Relaxed structures from a DFT study of Si substituting for Ru at the Σ9 (221)[1-10] symmetric tilt grain boundary in CsCl-type RuAl

They can include metastable forms and reference structures, such as a clean host or a free molecule. Learned potentials proposed many of the starting structures, and made any amorphous part.

A periodic cell (Al72Ru71Si), relaxed in r2SCAN with the first 21 atoms held:
144
Lattice="6.328 6.328 0 -6.328 6.328 0 0 0 24.4298" pbc="T T T"
Al 0 2.816 0
Ru -2.109 4.213 0
Ru 2.109 4.213 0
Al -4.219 5.723 0
Al 0 5.723 0
Al 4.219 5.723 0
Al -2.109 9.144 0
Al 2.109 9.144 0
Ru 0 10.541 0
Ru -4.219 7.875 1.265
Ru 0 7.875 1.265
Ru 4.219 7.875 1.265
Al -2.109 6.27 1.67
Al 2.109 6.27 1.67
Al 0 12.598 1.67
Al -2.109 6.27 22.76
Al 2.109 6.27 22.76
Al 0 12.598 22.76
Ru -4.219 7.875 23.165
Ru 0 7.875 23.165
Ru 4.219 7.875 23.165
Ru -4.218 4.904 2.185
Ru 0 4.907 2.187
Ru 4.22 4.907 2.187
Al -2.106 3.622 2.649
Al 2.11 3.625 2.646
Al -0.001 9.95 2.649
Ru 0.005 2.117 2.938
Ru -2.112 8.445 2.938
Ru 2.111 8.446 2.933
Al -4.218 7.005 3.678
Al -0.001 7.012 3.683
Al 4.221 7.012 3.683
Ru -2.109 5.635 4.164
Ru 2.109 5.637 4.156
Ru 0 11.963 4.164
Al 0.001 4.192 4.641
Al -2.11 10.521 4.641
Al 2.109 10.518 4.634
Ru -2.106 2.82 5.089
Ru 2.109 2.813 5.079
Ru -0.003 9.147 5.088
Al 2.109 7.773 5.54
Al 0.001 1.441 5.559
Al -2.11 7.769 5.559
Ru -4.218 6.322 6.1
Ru -0.006 6.32 6.108
Ru 4.225 6.32 6.108
Al 2.11 4.856 6.639
Al -2.117 4.887 6.674
Al 0.008 11.215 6.673
Ru -0.013 3.512 7.121
Ru -2.095 9.839 7.121
Ru 2.11 9.842 7.11
Al 2.11 2.139 7.539
Al -2.113 2.121 7.552
Al 0.004 8.449 7.552
Ru 2.109 6.963 8.011
Ru 0.02 0.698 8.065
Ru -2.129 7.026 8.065
Al -0.02 5.631 8.544
Al 4.238 5.63 8.543
Al -4.219 5.654 8.548
Ru 2.109 4.211 9.25
Ru -2.232 4.219 9.346
Ru 0.121 10.548 9.344
Al 2.109 8.936 9.44
Al -0.048 2.74 9.562
Al -2.062 9.067 9.562
Ru 0.025 7.741 10.005
Ru 4.193 7.74 10.005
Ru -4.219 7.819 10.006
Al -0.031 0.097 10.517
Al 2.109 6.342 10.53
Al -2.078 6.425 10.518
Si -4.22 4.482 11.024
Ru -0.032 4.788 10.969
Ru 4.255 4.787 10.968
Al 2.109 3.514 12.122
Ru 2.109 8.485 12.126
Ru 0 2.102 12.202
Al -0.001 6.947 12.202
Al 4.218 6.946 12.202
Al -4.219 6.955 12.181
Ru -2.112 8.43 12.202
Al -2.064 3.497 12.628
Al -0.046 9.824 12.629
Ru -4.219 4.826 13.356
Ru 0.063 4.802 13.483
Ru 4.154 4.802 13.483
Al -0.004 0.026 13.881
Al -2.107 6.354 13.88
Al 2.108 6.43 13.884
Ru -4.22 7.754 14.39
Ru 0.006 7.756 14.395
Ru 4.212 7.756 14.395
Al 2.109 9.103 14.843
Al -0.012 2.714 14.863
Al -2.098 9.042 14.863
Ru 2.109 4.223 15.145
Ru -2.094 4.22 15.247
Ru -0.016 10.548 15.247
Al -4.219 5.629 15.849
Al -0.002 5.653 15.906
Al 4.22 5.653 15.906
Ru 0.006 0.698 16.378
Ru -2.115 7.026 16.378
Ru 2.109 7.043 16.368
Al 2.109 2.144 16.848
Al -2.107 2.139 16.863
Al -0.002 8.467 16.863
Ru 0.006 3.517 17.317
Ru -2.117 9.845 17.317
Ru 2.109 9.842 17.316
Al -2.11 4.892 17.788
Al 2.109 4.896 17.767
Al 0 11.22 17.787
Ru -4.219 6.334 18.305
Ru 0.002 6.335 18.329
Ru 4.216 6.335 18.329
Al 0.001 1.448 18.876
Al -2.11 7.776 18.876
Al 2.109 7.778 18.873
Ru -2.108 2.819 19.343
Ru 2.109 2.821 19.336
Ru -0.002 9.147 19.343
Al 0.001 4.195 19.788
Al -2.111 10.523 19.788
Al 2.109 10.527 19.784
Ru -2.11 5.639 20.27
Ru 2.108 5.639 20.267
Ru 0 11.967 20.27
Al -4.219 7.013 20.741
Al -0.001 7.013 20.752
Al 4.218 7.013 20.752
Ru 0 2.119 21.491
Ru -2.111 8.447 21.491
Ru 2.109 8.447 21.487
Al -2.11 3.623 21.781
Al 2.109 3.623 21.778
Al 0 9.95 21.781
Ru -4.219 4.908 22.241
Ru 0 4.905 22.242
Ru 4.218 4.905 22.242

A periodic cell (Al72Ru71Si), relaxed in r2SCAN with the first 21 atoms held:
144
Lattice="6.328 6.328 0 -6.328 6.328 0 0 0 24.4298" pbc="T T T"
Al 0 2.816 0
Ru -2.109 4.213 0
Ru 2.109 4.213 0
Al -4.219 5.723 0
Al 0 5.723 0
Al 4.219 5.723 0
Al -2.109 9.144 0
Al 2.109 9.144 0
Ru 0 10.541 0
Ru -4.219 7.875 1.265
Ru 0 7.875 1.265
Ru 4.219 7.875 1.265
Al -2.109 6.27 1.67
Al 2.109 6.27 1.67
Al 0 12.598 1.67
Al -2.109 6.27 22.76
Al 2.109 6.27 22.76
Al 0 12.598 22.76
Ru -4.219 7.875 23.165
Ru 0 7.875 23.165
Ru 4.219 7.875 23.165
Ru -4.217 4.901 2.178
Ru 0.001 4.903 2.18
Ru 4.218 4.901 2.178
Al -2.104 3.619 2.643
Al 2.107 3.619 2.642
Al 0.002 9.945 2.636
Ru 0.001 2.113 2.935
Ru -2.113 8.444 2.929
Ru 2.117 8.444 2.93
Al -4.215 7.003 3.68
Al 0.001 7.006 3.665
Al 4.216 7.003 3.68
Ru -2.107 5.627 4.148
Ru 2.108 5.627 4.148
Ru 0 11.962 4.123
Al 0 4.172 4.629
Al -2.107 10.522 4.62
Al 2.108 10.522 4.62
Ru -2.111 2.81 5.076
Ru 2.111 2.809 5.075
Ru 0 9.137 5.072
Al 0.001 1.427 5.528
Al -2.111 7.754 5.535
Al 2.112 7.754 5.535
Ru -4.226 6.312 6.103
Ru 0.001 6.302 6.071
Ru 4.227 6.312 6.103
Al -2.1 4.883 6.641
Al 2.102 4.883 6.64
Al 0.001 11.221 6.559
Ru 0.001 3.48 7.099
Ru -2.11 9.837 7.087
Ru 2.111 9.838 7.087
Al 0.001 8.42 7.503
Al -2.112 2.118 7.558
Al 2.113 2.117 7.558
Ru 0 0.67 8.03
Ru -2.091 7.03 8.03
Ru 2.093 7.029 8.03
Al -4.17 5.639 8.526
Al 0 5.596 8.484
Al 4.172 5.637 8.527
Ru -2.109 4.205 9.225
Ru 2.109 4.205 9.226
Al -2.179 9.029 9.518
Al 2.18 9.028 9.517
Al -0.001 2.698 9.557
Ru -4.235 7.713 10.02
Ru 0.001 7.733 9.966
Ru 4.235 7.712 10.02
Al 0 0.018 10.517
Al -2.109 6.37 10.52
Al 2.111 6.371 10.52
Si 0 9.954 10.588
Ru -4.309 4.773 10.938
Ru 0.004 4.766 10.941
Ru 4.309 4.773 10.94
Al -2.137 3.488 12.066
Al 2.138 3.487 12.079
Ru -0.001 2.121 12.223
Al 0 6.898 12.202
Al -4.22 6.951 12.224
Al 4.219 6.951 12.225
Ru -2.017 8.483 12.185
Ru 2.017 8.484 12.186
Al -0.001 9.854 13.078
Ru -4.124 4.824 13.501
Ru -0.002 4.756 13.496
Ru 4.123 4.825 13.502
Al 0 0.028 13.934
Al -2.095 6.413 13.891
Al 2.094 6.414 13.892
Ru 0 7.719 14.431
Ru -4.201 7.778 14.41
Ru 4.201 7.777 14.411
Al 0 2.691 14.885
Al -2.083 9.076 14.897
Al 2.083 9.076 14.897
Ru -2.085 4.22 15.177
Ru 2.085 4.221 15.176
Ru 0 10.589 15.389
Al 0 5.635 15.926
Al -4.206 5.669 15.911
Al 4.206 5.67 15.912
Ru 0 0.707 16.407
Ru -2.105 7.034 16.394
Ru 2.105 7.035 16.395
Al -2.114 2.147 16.875
Al 2.114 2.147 16.875
Al 0 8.461 16.895
Ru -0.001 3.516 17.333
Ru -2.112 9.851 17.341
Ru 2.111 9.851 17.341
Al -2.109 4.89 17.784
Al 2.109 4.89 17.783
Al 0 11.24 17.862
Ru -4.209 6.342 18.34
Ru 0 6.332 18.345
Ru 4.209 6.341 18.341
Al 0 1.447 18.898
Al -2.109 7.783 18.892
Al 2.109 7.783 18.892
Ru -2.106 2.824 19.354
Ru 2.106 2.824 19.354
Ru 0 9.145 19.366
Al 0 4.196 19.801
Al -2.11 10.527 19.802
Al 2.11 10.528 19.802
Ru -2.11 5.64 20.276
Ru 2.108 5.64 20.276
Ru 0 11.973 20.297
Al -4.216 7.016 20.758
Al -0.001 7.01 20.762
Al 4.216 7.016 20.758
Ru 0 2.122 21.506
Ru -2.109 8.449 21.5
Ru 2.108 8.448 21.501
Al -2.11 3.626 21.788
Al 2.11 3.626 21.788
Al 0 9.954 21.794
Ru -4.217 4.907 22.248
Ru 0 4.906 22.247
Ru 4.217 4.907 22.248

A periodic cell (Al72Ru71Si), relaxed in r2SCAN with the first 21 atoms held:
144
Lattice="6.328 6.328 0 -6.328 6.328 0 0 0 24.4298" pbc="T T T"
Al 0 2.816 0
Ru -2.109 4.213 0
Ru 2.109 4.213 0
Al -4.219 5.723 0
Al 0 5.723 0
Al 4.219 5.723 0
Al -2.109 9.144 0
Al 2.109 9.144 0
Ru 0 10.541 0
Ru -4.219 7.875 1.265
Ru 0 7.875 1.265
Ru 4.219 7.875 1.265
Al -2.109 6.27 1.67
Al 2.109 6.27 1.67
Al 0 12.598 1.67
Al -2.109 6.27 22.76
Al 2.109 6.27 22.76
Al 0 12.598 22.76
Ru -4.219 7.875 23.165
Ru 0 7.875 23.165
Ru 4.219 7.875 23.165
Ru -4.217 4.904 2.178
Ru 0 4.898 2.18
Ru 4.218 4.904 2.178
Al -2.11 3.622 2.638
Al 2.112 3.622 2.637
Al 0.002 9.954 2.628
Ru 0.001 2.12 2.919
Ru -2.107 8.444 2.92
Ru 2.111 8.444 2.921
Al -4.216 7.001 3.678
Al 0.001 6.991 3.674
Al 4.218 7.001 3.679
Ru -2.109 5.627 4.146
Ru 2.109 5.626 4.146
Ru 0 11.968 4.124
Al 0 4.194 4.636
Al -2.111 10.524 4.621
Al 2.111 10.523 4.621
Ru 0 9.13 5.046
Ru -2.101 2.81 5.067
Ru 2.101 2.81 5.066
Al 0.001 1.431 5.537
Al -2.107 7.769 5.514
Al 2.107 7.769 5.513
Ru -4.21 6.324 6.101
Ru 0.001 6.326 6.111
Ru 4.211 6.325 6.103
Al 0.001 11.224 6.518
Al -2.104 4.86 6.633
Al 2.105 4.859 6.633
Ru 0.001 3.505 7.104
Ru -2.108 9.817 7.07
Ru 2.109 9.816 7.071
Al 0 8.426 7.529
Al -2.095 2.136 7.552
Al 2.096 2.134 7.552
Ru 0 0.664 8.02
Ru -2.122 7.002 8.019
Ru 2.123 7.002 8.017
Al -0.001 5.648 8.524
Al -4.195 5.613 8.558
Al 4.196 5.612 8.559
Ru 0 10.531 8.976
Ru -2.066 4.22 9.248
Ru 2.066 4.22 9.247
Al 0 2.657 9.527
Al -2.147 9.06 9.472
Al 2.147 9.06 9.472
Ru -4.191 7.743 10.019
Ru 4.191 7.743 10.019
Al 0 0.018 10.485
Al -2.134 6.357 10.531
Al 2.134 6.358 10.53
Ru 0.003 4.744 10.93
Si 0 9.315 10.887
Ru -4.32 4.747 10.985
Ru 4.323 4.747 10.986
Al -2.152 3.503 12.124
Al 2.152 3.502 12.128
Al 0 6.914 12.07
Ru -0.001 2.121 12.208
Al -4.236 6.933 12.211
Al 4.236 6.934 12.211
Ru -1.976 8.488 12.162
Ru 1.976 8.489 12.162
Al 0 9.936 13.172
Ru -4.114 4.833 13.527
Ru -0.001 4.78 13.477
Ru 4.116 4.834 13.527
Al 0 0.041 13.944
Al -2.081 6.416 13.883
Al 2.08 6.416 13.884
Ru 0 7.715 14.382
Ru -4.199 7.777 14.4
Ru 4.198 7.777 14.4
Al -0.001 2.708 14.863
Al -2.074 9.075 14.905
Al 2.074 9.075 14.906
Ru -2.092 4.219 15.177
Ru 2.091 4.218 15.176
Ru 0 10.605 15.438
Al 0 5.643 15.913
Al -4.205 5.684 15.93
Al 4.204 5.683 15.931
Ru 0 0.724 16.41
Ru -2.102 7.037 16.39
Ru 2.103 7.037 16.39
Al -2.118 2.152 16.874
Al 2.118 2.152 16.873
Al 0 8.454 16.883
Ru 0 3.521 17.329
Ru -2.111 9.855 17.345
Ru 2.11 9.855 17.346
Al -2.109 4.894 17.785
Al 2.109 4.894 17.784
Al 0 11.256 17.884
Ru -4.209 6.349 18.348
Ru 0 6.334 18.34
Ru 4.209 6.349 18.348
Al 0 1.453 18.9
Al -2.108 7.785 18.89
Al 2.108 7.785 18.89
Ru -2.105 2.828 19.356
Ru 2.106 2.828 19.356
Ru 0 9.147 19.364
Al -0.001 4.2 19.798
Al -2.109 10.531 19.803
Al 2.109 10.531 19.804
Ru -2.109 5.643 20.277
Ru 2.108 5.642 20.277
Ru 0 11.978 20.304
Al -4.215 7.02 20.761
Al 0 7.013 20.76
Al 4.215 7.019 20.761
Ru 0 2.126 21.509
Ru -2.109 8.451 21.502
Ru 2.109 8.45 21.501
Al -2.111 3.627 21.789
Al 2.11 3.627 21.79
Al 0 9.953 21.793
Ru -4.217 4.908 22.249
Ru -0.001 4.908 22.246
Ru 4.217 4.907 22.249

A periodic cell (Al72Ru71Si), relaxed in r2SCAN with the first 21 atoms held:
144
Lattice="6.328 6.328 0 -6.328 6.328 0 0 0 24.4298" pbc="T T T"
Al 0 2.816 0
Ru -2.109 4.213 0
Ru 2.109 4.213 0
Al -4.219 5.723 0
Al 0 5.723 0
Al 4.219 5.723 0
Al -2.109 9.144 0
Al 2.109 9.144 0
Ru 0 10.541 0
Ru -4.219 7.875 1.265
Ru 0 7.875 1.265
Ru 4.219 7.875 1.265
Al -2.109 6.27 1.67
Al 2.109 6.27 1.67
Al 0 12.598 1.67
Al -2.109 6.27 22.76
Al 2.109 6.27 22.76
Al 0 12.598 22.76
Ru -4.219 7.875 23.165
Ru 0 7.875 23.165
Ru 4.219 7.875 23.165
Ru -4.212 4.903 2.171
Ru 0.012 4.902 2.169
Ru 4.229 4.899 2.174
Al -2.095 3.625 2.612
Al 2.123 3.626 2.627
Al 0.013 9.95 2.629
Ru 0.023 2.117 2.915
Ru -2.098 8.446 2.911
Ru 2.124 8.447 2.914
Al -4.205 7 3.673
Al 0.023 7.008 3.66
Al 4.24 6.997 3.65
Ru -2.091 5.643 4.098
Ru 2.131 5.631 4.137
Ru 0.019 11.956 4.139
Al -4.198 4.199 4.605
Al 0.026 4.196 4.6
Al -2.087 10.508 4.616
Ru -2.083 2.807 5.021
Ru 2.141 2.812 5.049
Ru 0.019 9.141 5.055
Al 0.029 1.436 5.517
Al -2.086 7.755 5.523
Al 2.137 7.775 5.506
Ru -4.2 6.324 6.096
Ru 0.038 6.335 6.071
Ru 4.253 6.312 6.056
Al -2.074 4.922 6.476
Al 2.149 4.877 6.615
Al 0.027 11.203 6.625
Ru 0.041 3.508 7.034
Ru 2.136 9.845 7.048
Ru -2.073 9.814 7.077
Al -2.07 2.101 7.457
Al -4.185 8.449 7.527
Al 0.035 8.459 7.539
Ru 0.044 0.681 8.017
Ru -2.088 7.011 8.022
Ru 2.151 7.035 7.991
Al 0.074 5.639 8.497
Al 4.264 5.582 8.467
Al -4.212 5.612 8.578
Ru -2.066 4.242 8.883
Ru 2.172 4.17 9.16
Ru 0.048 10.527 9.218
Al 0.068 2.746 9.464
Al 2.148 9.098 9.473
Al -2.066 9.051 9.567
Ru 4.246 7.702 9.928
Ru -4.199 7.739 10.013
Ru 0.046 7.753 10.024
Al 2.122 6.356 10.391
Al 0.006 0.024 10.524
Al -2.061 6.329 10.48
Ru 0.088 4.828 10.942
Si -1.913 3.478 10.969
Ru 4.162 4.831 10.959
Ru -4.02 4.717 11.12
Al 0.018 9.867 11.873
Ru -0.178 2.206 12.201
Al -4.22 6.98 12.213
Al -0.047 6.961 12.234
Al 4.147 6.987 12.21
Ru -2.099 8.453 12.223
Al 2.069 3.505 12.348
Al -2.305 3.489 13.255
Ru -0.005 4.847 13.491
Ru 4.186 4.817 13.482
Ru -4.414 4.863 13.564
Al -0.089 0.116 13.903
Al -2.153 6.348 13.967
Al 2.054 6.328 14.028
Ru -4.285 7.763 14.413
Ru 4.136 7.691 14.483
Ru -0.036 7.777 14.452
Al -0.081 2.77 14.91
Al -2.181 9.049 14.869
Al 2.082 9.072 15.009
Ru -0.058 10.514 15.166
Ru 2.072 4.18 15.272
Ru -2.172 4.268 15.469
Al -0.025 5.649 15.928
Al 4.169 5.595 15.953
Al -4.275 5.677 15.981
Ru -0.048 0.706 16.405
Ru -2.146 7.044 16.426
Ru 2.07 7.023 16.454
Al 2.063 2.128 16.903
Al -0.029 8.474 16.918
Al 4.179 8.459 16.943
Ru -0.037 3.513 17.369
Ru -2.144 9.827 17.354
Ru 2.068 9.856 17.399
Al 2.076 4.874 17.822
Al -0.043 11.219 17.798
Al -2.14 4.925 17.905
Ru -4.26 6.341 18.375
Ru -0.024 6.338 18.361
Ru 4.19 6.327 18.362
Al -0.031 1.45 18.907
Al -2.137 7.77 18.919
Al 2.081 7.779 18.931
Ru -2.139 2.817 19.395
Ru 2.086 2.817 19.38
Ru -0.032 9.154 19.381
Al -0.025 4.196 19.818
Al 4.191 4.194 19.812
Al 2.083 10.53 19.836
Ru -2.132 5.645 20.319
Ru 2.085 5.635 20.294
Ru -0.025 11.965 20.29
Al -4.246 7.012 20.777
Al -0.021 7.013 20.77
Al 4.197 7.005 20.772
Ru -0.018 2.122 21.515
Ru 2.091 8.449 21.519
Ru -2.127 8.453 21.522
Al -2.124 3.628 21.811
Al 2.093 3.627 21.802
Al -0.014 9.957 21.805
Ru -4.231 4.905 22.261
Ru -0.009 4.906 22.256
Ru 4.207 4.904 22.254

A slab (Al72Ru71Si, net moment 5.5 μB), relaxed in r2SCAN with the first 21 atoms held:
144
Lattice="6.328 6.328 0 -6.328 6.328 0 0 0 36.23" pbc="T T F"
Al -2.109 6.254 15.664
Al 2.109 6.254 15.664
Al 0 12.582 15.664
Ru -4.219 7.867 16.067
Ru 0 7.867 16.067
Ru 4.219 7.867 16.067
Ru -2.109 4.2 17.331
Ru 2.109 4.2 17.331
Al -4.219 5.71 17.33
Al 0 5.71 17.33
Al 4.219 5.71 17.33
Ru 0 10.528 17.331
Al 0 2.807 17.37
Al -2.109 9.135 17.37
Al 2.109 9.135 17.37
Ru -4.219 7.859 18.601
Ru 0 7.859 18.601
Ru 4.219 7.859 18.601
Al -2.109 6.256 18.995
Al 2.109 6.256 18.995
Al 0 12.584 18.995
Ru -0.021 5.01 6.517
Ru 4.236 5.01 6.516
Al 2.109 6.485 6.796
Al -6.231 6.372 6.854
Al -2.209 6.372 6.855
Ru -0.024 7.677 7.27
Ru 4.241 7.677 7.27
Ru -4.22 7.759 7.276
Al 2.108 9.146 7.724
Al 0.01 2.722 7.784
Al -2.12 9.05 7.785
Ru 2.108 4.262 8.026
Ru -2.025 4.173 8.106
Ru -0.086 10.501 8.106
Al -4.22 5.561 8.655
Al 0.002 5.668 8.875
Al 4.215 5.668 8.875
Ru 0.035 0.671 9.292
Ru -2.146 6.999 9.292
Ru 2.109 7.041 9.262
Al 2.109 2.135 9.732
Al -0.012 8.424 9.751
Al 4.229 8.424 9.751
Ru 0.007 3.498 10.221
Ru -2.118 9.826 10.221
Ru 2.109 9.83 10.173
Al -2.111 4.866 10.678
Al 2.109 4.896 10.673
Al 0.001 11.194 10.678
Ru -4.219 6.312 11.167
Ru 0 6.322 11.247
Ru 4.219 6.321 11.247
Al 0.005 1.433 11.778
Al -2.114 7.76 11.779
Al 2.109 7.771 11.765
Ru -2.107 2.81 12.238
Ru 2.109 2.815 12.227
Ru -0.003 9.137 12.238
Al 0.001 4.179 12.693
Al -2.111 10.507 12.693
Al 2.109 10.514 12.667
Ru -2.114 5.628 13.168
Ru 2.108 5.636 13.168
Ru 0.002 11.957 13.168
Al -4.219 7.001 13.622
Al -0.002 7.011 13.659
Al 4.22 7.01 13.659
Ru 0.011 2.107 14.399
Ru -2.119 8.435 14.399
Ru 2.11 8.44 14.399
Al -2.106 3.611 14.677
Al 2.11 3.615 14.673
Al -0.002 9.939 14.676
Ru -4.219 4.897 15.136
Ru 0 4.896 15.143
Ru 4.219 4.896 15.143
Ru -4.219 4.89 19.519
Ru 0 4.89 19.519
Ru 4.218 4.89 19.519
Al -2.11 3.606 19.983
Al 2.109 3.607 19.985
Al 0 9.934 19.984
Ru -0.001 2.099 20.28
Ru -2.11 8.427 20.279
Ru 2.109 8.424 20.281
Al -4.22 6.993 21.02
Al -0.002 6.99 21.029
Al 4.219 6.99 21.029
Ru -2.111 5.623 21.49
Ru 2.108 5.625 21.488
Ru -0.001 11.951 21.491
Al -0.001 4.187 21.976
Al -2.11 10.515 21.976
Al 2.108 10.51 21.977
Ru -2.111 2.798 22.423
Ru 2.109 2.8 22.424
Ru 0 9.126 22.423
Al -0.002 1.428 22.898
Al -2.109 7.756 22.897
Al 2.108 7.752 22.907
Ru -4.22 6.325 23.453
Ru -0.002 6.319 23.475
Ru 4.219 6.319 23.475
Al -2.113 4.884 23.961
Al 2.108 4.887 23.953
Al 0.002 11.211 23.961
Ru -0.002 3.505 24.442
Ru -2.109 9.833 24.442
Ru 2.109 9.827 24.45
Al -2.114 2.122 24.923
Al 2.108 2.109 24.921
Al 0.003 8.45 24.923
Ru -0.009 0.687 25.409
Ru -2.102 7.016 25.408
Ru 2.109 7.009 25.418
Al -4.219 5.611 25.895
Al -0.003 5.589 25.974
Al 4.22 5.588 25.975
Ru 2.108 4.203 26.431
Ru -2.118 4.219 26.465
Ru 0.006 10.547 26.466
Al 0.006 2.78 26.905
Al -2.117 9.108 26.906
Al 2.108 9.114 26.929
Ru -4.22 7.682 27.386
Ru 0.012 7.72 27.385
Ru 4.204 7.72 27.385
Al -2.077 6.338 27.9
Al 2.108 6.3 27.881
Al 6.294 6.338 27.901
Ru -4.219 4.942 28.46
Ru 0.017 4.885 28.492
Ru 4.2 4.885 28.493
Al -2.095 3.47 28.869
Al 2.109 3.467 28.864
Al -0.016 9.797 28.87
Ru 0.016 2.119 29.377
Ru -2.127 8.445 29.377
Ru 2.109 8.403 29.477
Al -4.221 7.082 29.788
Al -0.06 7.054 29.758
Al 4.278 7.055 29.759
Si 2.11 10.397 30.543

A slab (Al72Ru71Si, net moment 4.8 μB), relaxed in r2SCAN with the first 21 atoms held:
144
Lattice="6.328 6.328 0 -6.328 6.328 0 0 0 36.23" pbc="T T F"
Al -2.109 6.254 15.664
Al 2.109 6.254 15.664
Al 0 12.582 15.664
Ru -4.219 7.867 16.067
Ru 0 7.867 16.067
Ru 4.219 7.867 16.067
Ru -2.109 4.2 17.331
Ru 2.109 4.2 17.331
Al -4.219 5.71 17.33
Al 0 5.71 17.33
Al 4.219 5.71 17.33
Ru 0 10.528 17.331
Al 0 2.807 17.37
Al -2.109 9.135 17.37
Al 2.109 9.135 17.37
Ru -4.219 7.859 18.601
Ru 0 7.859 18.601
Ru 4.219 7.859 18.601
Al -2.109 6.256 18.995
Al 2.109 6.256 18.995
Al 0 12.584 18.995
Ru 0.1 4.945 6.452
Ru 4.118 4.945 6.452
Si -4.219 5.061 6.647
Al -2.037 6.39 6.827
Al 6.256 6.391 6.825
Al 2.109 6.473 6.769
Ru -4.219 7.571 7.201
Ru 0.006 7.701 7.258
Ru 4.211 7.7 7.259
Al -0.007 2.716 7.757
Al -2.105 9.044 7.758
Al 2.109 9.063 7.761
Ru -2.171 4.196 8.018
Ru 2.107 4.206 8.028
Ru 0.059 10.525 8.016
Al -0.021 5.632 8.807
Al 4.238 5.632 8.808
Al -4.219 5.673 8.976
Ru -0.003 0.68 9.271
Ru -2.107 7.008 9.271
Ru 2.109 7.005 9.264
Al -2.109 2.108 9.732
Al -4.219 8.429 9.71
Al -0.001 8.436 9.732
Ru -0.001 3.498 10.194
Ru -2.109 9.826 10.194
Ru 2.108 9.812 10.2
Al -2.111 4.869 10.668
Al 2.109 4.879 10.666
Al 0.001 11.197 10.668
Ru 0.002 6.317 11.218
Ru 4.217 6.317 11.218
Ru -4.219 6.332 11.282
Al -0.006 1.437 11.765
Al -2.104 7.764 11.766
Al 2.109 7.757 11.766
Ru -2.106 2.809 12.232
Ru 2.109 2.811 12.218
Ru -0.004 9.137 12.232
Al 0.001 4.183 12.68
Al -2.112 10.511 12.681
Al 2.109 10.496 12.686
Ru -2.111 5.631 13.164
Ru 2.108 5.63 13.166
Ru 0 11.959 13.164
Al 0 7.005 13.645
Al 4.217 7.005 13.645
Al -4.219 7.021 13.674
Ru -0.003 2.111 14.397
Ru -2.106 8.439 14.396
Ru 2.11 8.434 14.398
Al -2.11 3.613 14.673
Al 2.11 3.61 14.666
Al 0.001 9.941 14.673
Ru -4.218 4.895 15.141
Ru 0.001 4.895 15.139
Ru 4.218 4.895 15.139
Ru -4.219 4.89 19.518
Ru 0 4.89 19.518
Ru 4.218 4.89 19.518
Al -2.11 3.607 19.982
Al 2.109 3.608 19.982
Al 0 9.935 19.982
Ru 0 2.097 20.278
Ru -2.11 8.425 20.278
Ru 2.109 8.425 20.279
Al -4.219 6.988 21.029
Al 0 6.988 21.029
Al 4.218 6.988 21.029
Ru -2.11 5.624 21.489
Ru 2.109 5.624 21.489
Ru -0.001 11.952 21.489
Al 0 4.188 21.975
Al -2.11 10.516 21.975
Al 2.109 10.516 21.975
Ru -2.109 2.798 22.42
Ru 2.109 2.798 22.42
Ru 0 9.126 22.42
Al 0 1.427 22.899
Al -2.11 7.755 22.899
Al 2.109 7.755 22.899
Ru -4.219 6.321 23.477
Ru -0.001 6.321 23.477
Ru 4.218 6.321 23.477
Al -2.109 4.882 23.954
Al 2.109 4.882 23.955
Al 0 11.21 23.954
Ru 0 3.507 24.443
Ru -2.109 9.835 24.443
Ru 2.109 9.835 24.443
Al -2.109 2.123 24.914
Al 2.11 2.122 24.914
Al 0 8.45 24.914
Ru 0.001 0.68 25.41
Ru -2.109 7.008 25.411
Ru 2.11 7.008 25.411
Al -4.218 5.586 25.973
Al 0 5.586 25.973
Al 4.219 5.586 25.973
Ru -2.109 4.217 26.448
Ru 2.109 4.217 26.448
Ru 0 10.545 26.447
Al 0 2.788 26.903
Al -2.109 9.116 26.903
Al 2.109 9.116 26.904
Ru -4.219 7.711 27.359
Ru 0 7.711 27.359
Ru 4.218 7.711 27.359
Al 0 0.001 27.901
Al -2.11 6.328 27.902
Al 2.109 6.328 27.902
Ru -4.219 4.895 28.494
Ru -0.001 4.894 28.494
Ru 4.218 4.895 28.494
Al -2.109 3.473 28.87
Al 2.109 3.473 28.87
Al 0 9.801 28.87
Ru 0 2.109 29.372
Ru -2.109 8.437 29.372
Ru 2.11 8.437 29.372
Al -4.219 7.091 29.735
Al -0.001 7.09 29.735
Al 4.218 7.091 29.735
